Relaxed surfaces of Mn2VGe (Fm-3m)

Miller indices refer to the conventional cell with roughly a = 5.7 Å. A slab's termination, or an adsorbate's site, needn't be the most stable one. Unless it was free, the lattice is the bulk crystal's, which may come from another functional.

A (110) slab (4 Ge, 8 Mn and 4 V atoms, net moment 8.9 μB), relaxed in RPBE:
16
Lattice="4.1027 0 0 0 5.8021 0 0 0 20.7141" pbc="T T F"
Ge 0 2.901 6.967
V 0 0 7.296
Mn 2.051 1.503 7.332
Mn 2.051 4.299 7.332
Mn 0 1.46 9.274
Mn 0 4.342 9.274
Ge 2.051 0 9.363
V 2.051 2.901 9.377
V 0 0 11.337
Mn 2.051 1.441 11.44
Ge 0 2.901 11.351
Mn 2.051 4.361 11.44
Mn 0 1.398 13.382
V 2.051 2.901 13.418
Mn 0 4.404 13.382
Ge 2.051 0 13.747

A (110) slab with H added as an adsorbate (8 Ge, 1 H, 16 Mn and 8 V atoms, net moment 18.3 μB), relaxed in RPBE with the first 16 atoms held:
33
Lattice="4.1027 5.8021 0 -4.1027 5.8021 0 0 0 20.7141" pbc="T T F"
Ge 0 2.901 5.717
Ge 0 8.703 5.717
V 0 0 6.046
V 0 5.802 6.046
Mn -2.051 4.299 6.082
Mn 2.051 4.299 6.082
Mn -2.051 7.305 6.082
Mn 2.051 7.305 6.082
Mn 0 1.46 8.024
Mn 0 4.342 8.024
Mn 0 7.262 8.024
Mn 0 10.144 8.024
V -2.051 2.901 8.127
V 2.051 2.901 8.127
Ge -2.051 5.802 8.113
Ge 2.051 5.802 8.113
Ge 0 2.901 10.102
V -0.002 5.822 10.107
Ge 0.002 8.703 10.093
V -0.002 11.584 10.107
Mn -2.048 4.361 10.188
Mn 2.047 4.359 10.18
Mn -2.056 7.245 10.18
Mn 2.055 7.243 10.188
Mn 0.002 1.39 12.139
V 1.993 2.901 12.139
Mn 0.002 4.412 12.139
V -1.981 2.901 12.172
Mn 0.028 7.269 12.195
Mn 0.028 10.137 12.195
Ge -2.04 5.811 12.447
Ge 2.062 5.793 12.447
H -0.514 8.703 13.203

A (110) slab with H added as an adsorbate (8 Ge, 1 H, 16 Mn and 8 V atoms, net moment 18.4 μB), relaxed in RPBE with the first 16 atoms held:
33
Lattice="4.1027 5.8021 0 -4.1027 5.8021 0 0 0 20.7141" pbc="T T F"
Ge 0 2.901 5.717
Ge 0 8.703 5.717
V 0 0 6.046
V 0 5.802 6.046
Mn -2.051 4.299 6.082
Mn 2.051 4.299 6.082
Mn -2.051 7.305 6.082
Mn 2.051 7.305 6.082
Mn 0 1.46 8.024
Mn 0 4.342 8.024
Mn 0 7.262 8.024
Mn 0 10.144 8.024
V -2.051 2.901 8.127
V 2.051 2.901 8.127
Ge -2.051 5.802 8.113
Ge 2.051 5.802 8.113
V 0 0.001 10.098
Ge 0 2.901 10.086
V 0 5.801 10.098
Ge 0 8.703 10.107
Mn -2.051 4.358 10.19
Mn 2.051 4.358 10.19
Mn -2.051 7.246 10.19
Mn 2.051 7.246 10.19
Mn 0 1.42 12.148
Mn 0 4.381 12.148
Mn 0 7.216 12.157
V -2.035 8.703 12.181
V 2.035 8.703 12.181
Mn 0 10.19 12.157
Ge -2.051 5.802 12.46
Ge 2.051 5.802 12.46
H 0 2.901 13.186
